Relaxed surfaces of Rb4Ag2H3I4F5 (P1)

Miller indices refer to the conventional cell with roughly a = 9.2 Å, b = 9.3 Å, c = 11.4 Å, alpha = 96.6°, beta = 112.1°, gamma = 90.4°. A slab's termination, or an adsorbate's site, needn't be the most stable one. Unless it was free, the lattice is the bulk crystal's, which may come from another functional.

A (100) slab (8 Ag, 20 F, 12 H, 16 I and 16 Rb atoms), relaxed in r2SCAN+rVV10 with the first 32 atoms held:
72
Lattice="9.3439 0 0 -1.3185 11.3426 0 0 0 32.2934" pbc="T T F"
I 3.428 1.18 12.345
I 7.871 1.231 12.364
F 2.205 8.533 12.451
H 1.467 7.897 13.34
Rb 4.325 9.95 13.636
F 0.882 7.464 14.042
Rb -0.678 9.906 13.979
Rb 8.265 5.426 14.199
Rb 3.044 5.558 14.336
F 4.763 7.599 15.035
H 5.79 7.609 15.069
Ag 3.425 1.61 15.151
Ag 7.764 1.684 15.16
F 7.071 7.591 15.25
I 0.946 2.864 15.754
I 5.569 3.363 15.795
H 6.976 7.145 16.499
I 2.03 10.502 16.567
F 0.094 6.134 16.724
I 6.374 10.672 16.7
H 1.179 6.142 16.837
F 2.365 6.175 16.981
F 6.808 6.83 17.445
Rb 4.267 7.89 18.004
Rb -0.369 8.373 18.314
Rb 7.889 4.343 18.438
Rb 3.117 4.01 18.501
Ag 3.418 0.045 19.284
Ag 7.73 0.141 19.398
F 4.944 5.697 19.553
I 0.919 1.425 19.821
F 0.367 5.976 19.798
I 8.177 2.487 8.069
I 3.674 3.029 8.132
H 8.28 0.274 8.352
F 0.702 8.438 8.619
F 7.021 10.674 8.619
H 1.446 9.19 8.791
F 2.321 9.969 9.077
Rb 1.559 0.415 9.418
Rb 5.671 0.26 9.525
Rb 3.169 7.404 9.807
Rb 7.772 7.91 9.915
Ag 7.813 3.547 10.602
Ag 3.429 3.608 10.783
F 5.152 9.108 10.81
I 0.929 4.995 11.316
F 0.306 9.455 11.382
I 5.697 5.217 11.609
H 5.919 8.964 11.647
H 1.167 9.106 11.748
F 6.668 8.822 12.48
I 5.501 1.713 20.134
H 5.846 5.473 20.179
H 1.141 5.631 20.307
I 6.387 8.983 20.786
F 6.744 5.259 20.894
I 1.996 8.933 20.944
F 2.099 5.046 21.143
H 1.262 4.662 22.034
Rb 4.329 6.463 22.212
Rb 8.545 6.829 22.475
Rb 2.947 2.565 22.758
Rb 7.453 3.043 22.795
F 0.611 4.381 22.781
Ag 6.08 10.724 22.858
Ag 1.505 10.512 23.115
F 4.918 4.16 23.572
H 5.795 4.904 23.841
F 6.637 5.597 23.94
I 0.455 0.089 24.144
I 5.189 0.05 24.327
